Relaxed structures from a DFT study of the reaction C6H4N3* + H* → benzotriazole at a full inhibitor layer of benzotriazole (bound by benzotriazole + OH* → C6H4N3* + H2O; 2.1 per nm²) on amorphous SiO2 with 4.1 OH per nm²

They can include metastable forms and reference structures, such as a clean host or a free molecule. Learned potentials proposed many of the starting structures, and made any amorphous part.

A slab (C18H21N9O57Si29), relaxed in r2SCAN+rVV10 with the first 34 atoms held:
134
Lattice="12.0481 0 0 -0.1842 12.0409 0 0 0 30" pbc="T T F"
H 6.495 8.504 6
H 1.397 2.37 6.221
H 5.891 4.253 6.189
H 11.44 11.547 6.235
O 0.269 11.591 6.618
O 0.771 2.226 6.933
O 8.161 3.645 7.092
H 10.633 4.226 7.212
Si 6.606 3.958 7.436
Si 6.571 8.685 7.449
Si 0.771 0.764 7.654
O 7.192 10.182 7.744
H 2.94 4.14 7.884
Si 9.444 3.98 8.027
O 5.941 2.668 8.148
O 7.549 7.546 8.092
O 5.076 8.57 8.086
O 2.237 0.405 8.21
O 6.488 5.182 8.481
O 9.145 0.083 8.704
O 11.695 0.874 8.784
O 9.067 5.368 8.81
O 3.884 10.753 8.875
O 9.703 2.679 8.951
Si 7.654 6.183 8.968
Si 7.948 10.878 9.001
Si 3.326 0.06 9.346
Si 10.2 1.178 9.301
Si 4.285 9.267 9.312
O 8.806 9.659 9.647
O 2.968 8.441 9.835
O 6.863 11.426 10.101
O 5.329 9.28 10.562
O 2.308 11.819 10.685
Si 3.005 4.298 9.333
O 2.991 5.894 9.485
O 4.466 1.166 9.654
Si 5.36 2.514 9.67
O 4.378 3.749 9.984
O 1.792 3.602 10.154
O 7.301 6.469 10.515
Si 2.848 7.029 10.592
O 6.502 2.598 10.83
O 10.356 1.123 10.898
Si 9.221 9.485 11.207
O 1.417 6.8 11.339
O 10.709 10.008 11.484
O 11.721 3.328 11.564
O 4.137 7.04 11.591
O 8.996 3.198 11.735
Si 1.295 3.324 11.675
O 9.033 7.967 11.714
Si 7.121 11.475 11.713
Si 10.425 2.416 11.881
Si 7.674 7.114 11.936
Si 4.972 8.411 11.922
Si 7.588 2.419 12.028
Si 2.016 0.297 12.139
O 7.97 0.85 12.069
O 8.201 10.355 12.084
O 1.95 1.926 12.197
O 0.345 11.796 12.394
O 6.415 7.974 12.519
O 1.749 4.57 12.651
O 5.895 11.259 12.743
Si 1.235 6.11 12.804
Si 11.419 10.596 12.812
O 3.98 9.262 12.867
O 8.021 5.978 13.021
O 2.788 11.652 13.256
O 10.65 1.865 13.36
O 0.206 9.329 13.383
O 7.11 2.732 13.541
O 11.794 6.04 13.493
O 1.97 7.207 13.767
O 10.333 11.258 13.844
Si 3.392 10.315 13.954
Si 10.309 0.726 14.42
Si 1.177 8.507 14.387
Si 6.026 11.228 14.4
Si 8.551 5.791 14.516
O 8.953 4.277 14.773
O 6.36 0.68 14.935
Si 7.426 1.889 14.931
O 9.763 6.788 14.948
O 2.288 9.554 14.882
O 7.233 10.326 14.942
O 4.588 10.715 14.937
O 8.882 1.112 15.036
Si 11.349 6.542 14.979
H 7.189 9.36 15.049
N 0.585 1.798 15.306
O 0.149 7.828 15.464
N 11.672 0.898 15.563
H 9.583 4.167 15.555
N 7.214 6.299 15.585
H 3.212 2.79 15.651
N 6.876 7.569 15.795
C 1.599 1.403 16.094
N 6.414 5.39 16.14
C 2.898 1.928 16.228
H 6.919 3.682 16.198
N 11.678 5.297 16.226
O 7.164 2.733 16.265
N 11.792 11.984 16.448
N 10.774 4.378 16.592
C 5.769 7.489 16.562
C 1.186 0.248 16.816
C 5.473 6.115 16.769
N 0.776 5.262 16.901
H 5.182 9.544 16.969
C 3.743 1.278 17.093
C 4.964 8.497 17.12
H 4.765 1.623 17.2
C 4.352 5.708 17.508
C 11.367 3.687 17.573
H 4.122 4.657 17.63
C 1.876 11.652 17.715
C 3.323 0.139 17.833
C 0.61 4.247 17.772
C 3.874 8.079 17.839
C 3.566 6.707 18.025
H 9.921 2.169 18.146
C 10.9 2.596 18.324
H 3.212 8.82 18.272
H 1.561 10.777 18.27
H 3.852 11.711 18.501
H 2.671 6.454 18.578
C 1.468 3.727 18.76
H 2.452 4.138 18.934
C 11.761 2.102 19.271
C 0.999 2.664 19.489
H 11.46 1.25 19.868
H 1.631 2.224 20.25

A slab (C12H16N6O57Si29), relaxed in r2SCAN+rVV10 with the first 34 atoms held:
120
Lattice="12.0481 0 0 -0.1842 12.0409 0 0 0 30" pbc="T T F"
H 6.495 8.504 6
H 1.397 2.37 6.221
H 5.891 4.253 6.189
H 11.44 11.547 6.235
O 0.269 11.591 6.618
O 0.771 2.226 6.933
O 8.161 3.645 7.092
H 10.633 4.226 7.212
Si 6.606 3.958 7.436
Si 6.571 8.685 7.449
Si 0.771 0.764 7.654
O 7.192 10.182 7.744
H 2.94 4.14 7.884
Si 9.444 3.98 8.027
O 5.941 2.668 8.148
O 7.549 7.546 8.092
O 5.076 8.57 8.086
O 2.237 0.405 8.21
O 6.488 5.182 8.481
O 9.145 0.083 8.704
O 11.695 0.874 8.784
O 9.067 5.368 8.81
O 3.884 10.753 8.875
O 9.703 2.679 8.951
Si 7.654 6.183 8.968
Si 7.948 10.878 9.001
Si 3.326 0.06 9.346
Si 10.2 1.178 9.301
Si 4.285 9.267 9.312
O 8.806 9.659 9.647
O 2.968 8.441 9.835
O 6.863 11.426 10.101
O 5.329 9.28 10.562
O 2.308 11.819 10.685
Si 3.065 4.328 9.34
O 3.117 5.917 9.533
O 4.462 1.156 9.649
Si 5.355 2.489 9.628
O 4.418 3.735 10.003
O 1.846 3.669 10.169
O 6.629 2.509 10.601
O 7.35 6.401 10.553
Si 2.857 7.053 10.623
O 10.471 1.114 10.876
O 1.405 6.801 11.309
Si 9.097 9.456 11.255
O 9.132 3.185 11.518
O 11.77 3.421 11.513
O 10.557 10.027 11.578
Si 7.734 2.414 11.743
Si 1.338 3.389 11.68
O 4.066 7.151 11.708
Si 7.107 11.575 11.712
Si 10.547 2.421 11.832
O 8.974 7.936 11.795
O 8.167 0.866 11.932
Si 7.666 6.987 12.032
Si 5.006 8.461 11.979
Si 1.959 0.324 12.111
O 7.991 10.288 12.119
O 1.934 1.959 12.178
O 0.276 11.834 12.285
O 6.412 7.895 12.544
O 1.733 4.633 12.687
Si 1.214 6.181 12.805
Si 11.343 10.691 12.822
O 5.89 11.776 12.774
O 4.23 9.435 13.014
O 7.102 2.908 13.122
O 7.946 5.873 13.177
O 2.705 11.673 13.234
O 10.903 1.831 13.277
H 10.674 4.695 13.251
O 11.738 6.152 13.425
O 0.199 9.5 13.437
O 9.995 4.197 13.731
O 1.912 7.32 13.739
O 10.258 11.371 13.852
Si 3.449 10.465 14.013
Si 8.811 5.11 14.338
Si 10.289 0.872 14.386
Si 1.136 8.603 14.403
Si 5.957 11.912 14.439
H 7.466 10.259 14.544
Si 7.563 2.469 14.615
O 8.865 1.503 14.791
O 2.348 9.594 14.879
O 4.562 11.225 14.931
O 6.347 1.411 15.011
Si 11.282 6.5 14.983
O 7.23 11.078 14.987
O 9.665 6.331 15.099
O 7.917 3.995 15.196
O -0.006 7.892 15.378
N 0.633 1.122 15.551
N 11.379 0.897 15.775
N 11.956 5.29 16.073
N 1.238 5.228 16.211
H 3.35 0.89 16.309
C 1.231 0.521 16.594
N 11.075 0.173 16.857
C 2.594 0.413 16.916
N 11.227 4.537 16.901
C 1.4 4.36 17.223
C 0.043 11.959 17.406
H 3.548 4.239 17.534
C 0.111 3.929 17.655
C 2.569 3.915 17.865
C 2.725 11.707 18.023
H 3.765 11.572 18.294
C 0.387 11.219 18.552
C -0.034 3.043 18.738
C 1.726 11.098 18.83
C 2.402 3.069 18.931
H 11.036 2.706 19.056
H 11.674 10.757 19.168
C 1.118 2.638 19.362
H 3.271 2.702 19.462
H 2.04 10.519 19.69
H 1.058 1.958 20.202
